Relaxed surfaces of TiO (Fm-3m)

Miller indices refer to the conventional cell with roughly a = 4.2 Å. A slab's termination, or an adsorbate's site, needn't be the most stable one. Unless it was free, the lattice is the bulk crystal's, which may come from another functional.

A (100) slab (7 O and 7 Ti atoms), relaxed in PBEsol with the first 6 atoms held:
14
Lattice="2.9868 0 0 0 2.9868 0 0 0 27.3719" pbc="T T F"
Ti 0 0 11.574
O 1.493 1.493 11.574
O 0 0 13.686
Ti 1.493 1.493 13.686
Ti 0 0 15.798
O 1.493 1.493 15.798
O 1.493 1.493 7.113
Ti 0 0 7.492
Ti 1.493 1.493 9.304
O 0 0 9.516
O 0 0 17.856
Ti 1.493 1.493 18.068
Ti 0 0 19.88
O 1.493 1.493 20.259

A (111) slab (12 O and 12 Ti atoms), relaxed in PBEsol with the first 10 atoms held:
24
Lattice="2.9868 0 0 0 5.1733 0 0 0 29.3322" pbc="T T F"
O 0 0 12.227
O 1.493 2.587 12.227
Ti 1.493 0.862 13.447
Ti 0 3.449 13.447
O 0 1.724 14.666
O 1.493 4.311 14.666
Ti 0 0 15.885
Ti 1.493 2.587 15.885
O 1.493 0.862 17.105
O 0 3.449 17.105
O 0 1.828 7.626
Ti 1.493 2.84 8.362
Ti 0 0.123 8.667
O 1.493 1.17 9.741
O 0 3.438 9.836
Ti 1.493 4.503 10.871
Ti 0 1.675 11.043
Ti 1.493 4.36 18.289
Ti 0 1.533 18.461
O 1.493 2.598 19.497
O 0 4.866 19.591
Ti 1.493 0.739 20.666
Ti 0 3.196 20.97
O 1.493 4.207 21.706

A (311) slab (24 O and 24 Ti atoms), relaxed in PBEsol with the first 22 atoms held:
48
Lattice="2.9868 0 0 0 9.9061 0 0 0 29.9829" pbc="T T F"
O 0 4.503 11.808
O 1.493 9.456 11.808
Ti 0 0.901 12.444
Ti 1.493 5.854 12.444
O 1.493 2.251 13.081
O 0 7.204 13.081
Ti 0 3.602 13.718
Ti 1.493 8.555 13.718
O 0 0 14.355
O 1.493 4.953 14.355
Ti 1.493 1.351 14.991
Ti 0 6.304 14.991
O 0 2.702 15.628
O 1.493 7.655 15.628
Ti 1.493 4.052 16.265
Ti 0 9.006 16.265
O 1.493 0.45 16.902
O 0 5.403 16.902
Ti 0 1.801 17.539
Ti 1.493 6.754 17.539
O 1.493 3.152 18.175
O 0 8.105 18.175
Ti 0 0.141 7.689
O 1.493 1.594 7.843
O 0 6.485 8.171
Ti 1.493 7.694 8.413
Ti 0 2.728 8.789
O 1.493 4.12 9.024
O 0 8.91 9.382
Ti 1.493 0.452 9.751
Ti 0 5.309 9.815
O 1.493 6.748 10.437
O 0 1.788 10.583
Ti 1.493 3.252 11.019
Ti 0 8.018 11.24
Ti 1.493 9.543 18.743
Ti 0 4.403 18.963
O 1.493 5.866 19.399
O 0 0.907 19.546
Ti 1.493 2.345 20.168
Ti 0 7.203 20.232
O 1.493 8.65 20.601
O 0 3.535 20.959
Ti 1.493 4.927 21.194
Ti 0 9.867 21.57
O 1.493 1.17 21.812
O 0 6.061 22.14
Ti 1.493 7.514 22.294

A (211) slab (15 O and 15 Ti atoms), relaxed in PBEsol with the first 10 atoms held:
30
Lattice="2.9868 0 0 0 7.3161 0 0 0 26.771" pbc="T T F"
Ti 1.493 2.439 11.661
O 1.493 6.097 11.661
Ti 0 0 12.523
O 0 3.658 12.523
O 1.493 1.219 13.385
Ti 1.493 4.877 13.385
Ti 0 2.439 14.248
O 0 6.097 14.248
Ti 1.493 0 15.11
O 1.493 3.658 15.11
O 0 3.785 7.568
Ti 0 0.025 7.661
O 1.493 1.367 8.048
Ti 1.493 4.925 8.023
Ti 0 2.399 9.02
O 0 5.989 9.176
Ti 1.493 0.048 9.782
O 1.493 3.691 9.856
O 0 1.172 10.817
Ti 0 4.784 10.846
Ti 0 4.971 15.925
O 0 1.267 15.954
O 1.493 6.064 16.915
Ti 1.493 2.391 16.989
O 0 3.766 17.595
Ti 0 0.039 17.751
O 1.493 1.071 18.723
Ti 1.493 4.829 18.748
Ti 0 2.414 19.11
O 0 5.969 19.203
